Relaxed surfaces of NiAsCuO4 (Cmcm)

Miller indices refer to the conventional cell with roughly a = 5.6 Å, b = 8.6 Å, c = 6.2 Å. A slab's termination, or an adsorbate's site, needn't be the most stable one. Unless it was free, the lattice is the bulk crystal's, which may come from another functional.

A (101) slab with CO added as an adsorbate (8 As, 1 C, 8 Cu, 8 Ni and 33 O atoms, net moment 2 μB), relaxed in r2SCAN+U with the first 16 atoms held:
58
Lattice="8.3888 0 0 0 8.6981 0 0 0 22.4469" pbc="T T F"
As 0.338 1.593 5.939
O 5.692 1.779 6.348
Cu 4.951 5.264 6.547
O 1.773 2.293 6.607
Cu 6.892 3.078 6.656
Cu 3.841 2.001 6.811
O 2.164 6.386 6.824
O 6.31 6.578 6.797
O 8.174 0.296 6.929
Ni 6.057 0.003 6.984
O 3.778 3.949 6.964
O 8.151 4.474 6.967
O 3.937 8.619 6.953
Ni 1.86 4.349 7.061
As 3.006 7.463 7.781
As 7.248 5.622 7.871
O 4.092 6.475 8.687
O 8.273 6.638 8.726
Ni 0.013 0.092 8.936
O 6.326 0.196 8.986
O 0.169 2.114 9.014
O 4.379 2.268 9.021
Ni 4.136 4.289 8.967
O 6.266 4.744 8.96
O 2.022 8.197 8.994
O 2.023 4.269 9.106
As 5.434 1.351 9.937
Cu 1.308 6.162 9.863
As 1.13 3.028 10.006
Cu 5.24 6.942 10.089
O 4.539 0.123 10.843
O 2.186 2.1 10.908
O 6.394 2.269 10.929
O 0.241 4.193 10.946
Ni 2.403 0.048 11.015
Ni 6.549 4.303 11.018
O 4.539 4.864 10.961
O 0.33 8.31 11.019
O 6.689 6.442 11.188
O 2.514 6.611 11.205
As 7.746 7.394 12.094
As 3.555 5.631 12.157
Ni 4.718 0.023 12.871
Ni 0.502 4.399 12.947
O 2.772 0.444 12.963
O 6.763 4.076 13.014
O 2.638 4.462 12.979
O 6.834 8.574 12.971
Cu 2.742 2.41 13.075
O 0.265 6.422 13.108
O 4.396 6.704 13.119
Cu 8.047 1.32 13.216
O 4.792 2.072 13.336
O 0.875 2.604 13.548
As 6.226 2.778 13.999
Cu 1.706 8.411 14.213
C 0.772 7.838 15.591
O 0.14 7.477 16.46

A (101) slab with H2O added as an adsorbate (8 As, 8 Cu, 2 H, 8 Ni and 33 O atoms, net moment 2 μB), relaxed in r2SCAN+U with the first 16 atoms held:
59
Lattice="8.3888 0 0 0 8.6981 0 0 0 22.4469" pbc="T T F"
As 0.338 1.593 5.939
O 5.692 1.779 6.348
Cu 4.951 5.264 6.547
O 1.773 2.293 6.607
Cu 6.892 3.078 6.656
Cu 3.841 2.001 6.811
O 2.164 6.386 6.824
O 6.31 6.578 6.797
O 8.174 0.296 6.929
Ni 6.057 0.003 6.984
O 3.778 3.949 6.964
O 8.151 4.474 6.967
O 3.937 8.619 6.953
Ni 1.86 4.349 7.061
As 3.006 7.463 7.781
As 7.248 5.622 7.871
O 4.087 6.472 8.689
O 8.276 6.636 8.725
Ni 0.018 0.08 8.934
O 6.326 0.19 8.988
O 0.171 2.1 9.018
O 4.377 2.26 9.019
Ni 4.136 4.284 8.966
O 6.268 4.738 8.957
O 2.023 8.188 9.002
O 2.03 4.256 9.102
As 5.434 1.346 9.937
Cu 1.319 6.147 9.862
As 1.134 3.02 10.003
Cu 5.23 6.94 10.092
O 4.546 0.12 10.853
O 2.187 2.1 10.915
O 6.39 2.269 10.925
O 0.243 4.191 10.936
Ni 2.404 0.053 11.041
Ni 6.548 4.299 11.012
O 4.536 4.887 10.958
O 0.332 8.307 11.047
O 6.694 6.446 11.174
O 2.489 6.619 11.241
As 7.731 7.395 12.097
As 3.558 5.644 12.168
Ni 4.728 0.029 12.889
Ni 0.501 4.36 12.935
O 2.815 0.49 12.968
O 6.778 4.068 13.004
O 2.646 4.468 12.988
O 6.849 8.557 13.023
Cu 2.776 2.428 13.087
O 0.168 6.361 13.143
O 4.424 6.708 13.117
Cu 8.089 1.293 13.275
O 4.823 2.071 13.355
O 0.898 2.602 13.572
As 6.264 2.771 14.003
Cu 1.719 8.497 14.19
H 0.252 6.929 14.607
O 0.604 7.521 15.354
H 8.238 8.02 15.683

A (101) slab with H2O added as an adsorbate (8 As, 8 Cu, 2 H, 8 Ni and 33 O atoms, net moment 2 μB), relaxed in r2SCAN+U with the first 16 atoms held:
59
Lattice="8.3888 0 0 0 8.6981 0 0 0 22.4469" pbc="T T F"
As 0.338 1.593 5.939
O 5.692 1.779 6.348
Cu 4.951 5.264 6.547
O 1.773 2.293 6.607
Cu 6.892 3.078 6.656
Cu 3.841 2.001 6.811
O 2.164 6.386 6.824
O 6.31 6.578 6.797
O 8.174 0.296 6.929
Ni 6.057 0.003 6.984
O 3.778 3.949 6.964
O 8.151 4.474 6.967
O 3.937 8.619 6.953
Ni 1.86 4.349 7.061
As 3.006 7.463 7.781
As 7.248 5.622 7.871
O 4.088 6.47 8.691
O 8.273 6.634 8.724
Ni 0.027 0.071 8.921
O 6.328 0.186 8.983
O 0.176 2.095 9.024
O 4.379 2.253 9.016
Ni 4.133 4.275 8.971
O 6.26 4.763 8.974
O 2.045 8.238 8.979
O 2.024 4.241 9.105
As 5.441 1.346 9.933
Cu 1.313 6.113 9.866
As 1.135 3.008 10.017
Cu 5.285 6.973 10.037
O 4.554 0.11 10.846
O 2.196 2.096 10.931
O 6.398 2.255 10.929
Ni 2.443 0.076 10.979
O 0.251 4.163 10.971
Ni 6.555 4.274 11.032
O 4.516 4.757 10.977
O 0.313 8.279 10.97
O 6.671 6.422 11.215
O 2.498 6.586 11.252
As 3.567 5.578 12.137
As 7.704 7.432 12.072
Ni 4.731 0.028 12.889
O 2.806 0.373 12.985
O 6.806 4.053 13.023
Ni 0.503 4.319 12.973
O 2.645 4.459 13.047
O 6.806 8.585 12.976
Cu 2.728 2.327 13.149
O 0.246 6.473 13.148
O 4.451 6.61 13.131
Cu 8.072 1.273 13.313
O 4.751 2.087 13.356
Cu 1.605 7.785 13.401
O 0.903 2.558 13.614
As 6.129 2.863 14.08
H 4.998 5.33 14.432
H 3.894 4.31 14.664
O 4.808 4.507 14.939

A (101) slab with H2O added as an adsorbate (8 As, 8 Cu, 2 H, 8 Ni and 33 O atoms, net moment 2 μB), relaxed in r2SCAN+U with the first 16 atoms held:
59
Lattice="8.3888 0 0 0 8.6981 0 0 0 22.4469" pbc="T T F"
As 0.338 1.593 5.939
O 5.692 1.779 6.348
Cu 4.951 5.264 6.547
O 1.773 2.293 6.607
Cu 6.892 3.078 6.656
Cu 3.841 2.001 6.811
O 2.164 6.386 6.824
O 6.31 6.578 6.797
O 8.174 0.296 6.929
Ni 6.057 0.003 6.984
O 3.778 3.949 6.964
O 8.151 4.474 6.967
O 3.937 8.619 6.953
Ni 1.86 4.349 7.061
As 3.006 7.463 7.781
As 7.248 5.622 7.871
O 4.087 6.471 8.692
O 8.276 6.633 8.724
Ni 0.019 0.08 8.921
O 6.321 0.186 8.989
O 0.173 2.105 9.011
O 4.372 2.25 9.027
Ni 4.134 4.273 8.968
O 6.263 4.748 8.961
O 2.04 8.224 8.986
O 2.018 4.259 9.109
As 5.434 1.342 9.945
Cu 1.319 6.134 9.861
As 1.123 3.019 10.011
Cu 5.235 6.965 10.083
O 4.551 0.12 10.875
O 2.176 2.1 10.927
O 6.412 2.261 10.915
Ni 2.449 0.08 10.988
O 0.236 4.176 10.96
Ni 6.546 4.28 11.018
O 4.522 4.777 10.962
O 0.323 8.262 10.953
O 6.662 6.42 11.213
O 2.508 6.576 11.235
As 3.556 5.55 12.149
As 7.705 7.428 12.055
O 6.824 8.59 12.946
Ni 4.715 0.03 12.982
O 2.764 0.416 12.999
O 6.784 4.079 13.015
Ni 0.492 4.351 12.962
O 2.599 4.423 12.987
Cu 2.703 2.366 13.127
O 0.251 6.475 13.135
O 4.4 6.598 13.133
Cu 8.055 1.284 13.307
O 4.766 2.139 13.287
Cu 1.586 7.805 13.393
O 0.861 2.584 13.621
As 6.203 2.779 13.987
H 4.63 7.415 14.928
O 4.75 8.372 15.058
H 3.887 0 15.34

A (101) slab (8 As, 8 Cu, 8 Ni and 32 O atoms, net moment 2 μB), relaxed in r2SCAN+U with the first 16 atoms held:
56
Lattice="8.3888 0 0 0 8.6981 0 0 0 22.4469" pbc="T T F"
As 0.338 1.593 5.939
O 5.692 1.779 6.348
Cu 4.951 5.264 6.547
O 1.773 2.293 6.607
Cu 6.892 3.078 6.656
Cu 3.841 2.001 6.811
O 2.164 6.386 6.824
O 6.31 6.578 6.797
O 8.174 0.296 6.929
Ni 6.057 0.003 6.984
O 3.778 3.949 6.964
O 8.151 4.474 6.967
O 3.937 8.619 6.953
Ni 1.86 4.349 7.061
As 3.006 7.463 7.781
As 7.248 5.622 7.871
O 4.09 6.47 8.689
O 8.274 6.634 8.725
Ni 0.019 0.08 8.924
O 6.327 0.189 8.982
O 0.174 2.104 9.019
O 4.373 2.257 9.019
Ni 4.134 4.28 8.97
O 6.264 4.749 8.965
O 2.036 8.222 8.985
O 2.021 4.255 9.109
As 5.438 1.346 9.931
Cu 1.316 6.129 9.861
As 1.13 3.018 10.016
Cu 5.247 6.951 10.078
O 4.548 0.112 10.84
O 2.187 2.099 10.927
O 6.402 2.258 10.919
Ni 2.437 0.078 10.984
O 0.242 4.173 10.966
Ni 6.55 4.279 11.025
O 4.53 4.804 10.968
O 0.308 8.283 10.972
O 6.673 6.419 11.219
O 2.495 6.583 11.237
As 7.708 7.426 12.074
As 3.566 5.586 12.16
Ni 4.706 0.006 12.885
O 2.788 0.409 12.989
O 6.788 4.057 13.018
Ni 0.512 4.348 12.966
O 2.629 4.435 12.995
O 6.809 8.579 12.974
Cu 2.731 2.36 13.141
O 0.262 6.475 13.147
O 4.402 6.668 13.117
Cu 8.066 1.273 13.307
O 4.798 2.061 13.336
Cu 1.613 7.796 13.408
O 0.878 2.574 13.602
As 6.231 2.762 14.008
